Relaxed crystal structures

K2VS2F (P-3m1), relaxed in r2SCAN:
{"group": "P-3m1", "cell": {"a": 3.693, "c": 20.429}, "sites": [["K", "1a", 0, 0, 0], ["K", "1b", 0, 0, 0.5], ["K", "2d", "1/3", "2/3", 0.1534], ["V", "2d", "1/3", "2/3", 0.6733], ["S", "2c", 0, 0, 0.2637], ["S", "2d", "1/3", "2/3", 0.3896], ["F", "2d", "1/3", "2/3", 0.9234]]}

VS2I2 (P-1), relaxed in r2SCAN:
{"group": "P-1", "cell": {"a": 6.856, "b": 6.838, "c": 8.918, "alpha": 125.81, "beta": 82.34, "gamma": 117.83}, "sites": [["V", "2i", 0.1272, 0.3729, 0.5002], ["S", "2i", 0.0446, 0.7163, 0.7679], ["S", "2i", 0.2213, 0.6564, 0.3979], ["I", "2i", 0.1695, 0.2255, 0.7322], ["I", "2i", 0.4229, 0.1829, 0.2714]]}

La5V3O7S6 (Pmmn), relaxed in r2SCAN:
{"group": "Pmmn", "origin": 2, "cell": {"a": 3.808, "b": 17.972, "c": 10.257}, "sites": [["La", "2a", 0.25, 0.25, 0.2316], ["La", "4e", 0.25, 0.0866, 0.5865], ["La", "4e", 0.25, 0.6344, 0.0287], ["V", "2b", 0.25, 0.75, 0.3127], ["V", "4e", 0.25, 0.0565, 0.2488], ["O", "2b", 0.25, 0.75, 0.902], ["O", "4e", 0.25, 0.1269, 0.1114], ["O", "4e", 0.25, 0.5028, 0.3957], ["O", "4e", 0.25, 0.6506, 0.2892], ["S", "2a", 0.25, 0.25, 0.5403], ["S", "2a", 0.25, 0.25, 0.8581], ["S", "4e", 0.25, 0.013, 0.8505], ["S", "4e", 0.25, 0.6299, 0.6464]]}

VS4I (P-1), relaxed in r2SCAN:
{"group": "P-1", "cell": {"a": 6.063, "b": 6.914, "c": 8.331, "alpha": 97.37, "beta": 101.84, "gamma": 99.95}, "sites": [["V", "2i", 0.2504, 0.0002, 0.4998], ["S", "2i", 0.0101, 0.8284, 0.6546], ["S", "2i", 0.0805, 0.2747, 0.5941], ["S", "2i", 0.4274, 0.9699, 0.2636], ["S", "2i", 0.4762, 0.7618, 0.583], ["I", "2i", 0.2527, 0.4776, 0.0243]]}

VS4I (C2/c), relaxed in r2SCAN:
{"group": "C2/c", "cell": {"a": 10.881, "b": 10.934, "c": 12.021, "beta": 89.9}, "sites": [["V", "8f", -0.0003, -0.0003, 0.1234], ["S", "8f", 0.1648, 0.0535, 0.0001], ["S", "8f", 0.0234, 0.1729, 0.0004], ["S", "8f", 0.1472, 0.0916, 0.2587], ["S", "8f", 0.1472, 0.9073, 0.2404], ["I", "8f", 0.5166, 0.0037, 0.1256]]}

V4S9Br4 (P4/nmm), relaxed in r2SCAN:
{"group": "P4/nmm", "origin": 2, "cell": {"a": 11.069, "c": 7.241}, "sites": [["V", "8j", 0.1119, 0.1119, 0.1178], ["S", "2c", 0.25, 0.25, 0.9752], ["S", "8i", 0.25, 0.0384, 0.3441], ["S", "8i", 0.25, 0.5542, 0.1031], ["Br", "8j", 0.0495, 0.0495, 0.7821]]}
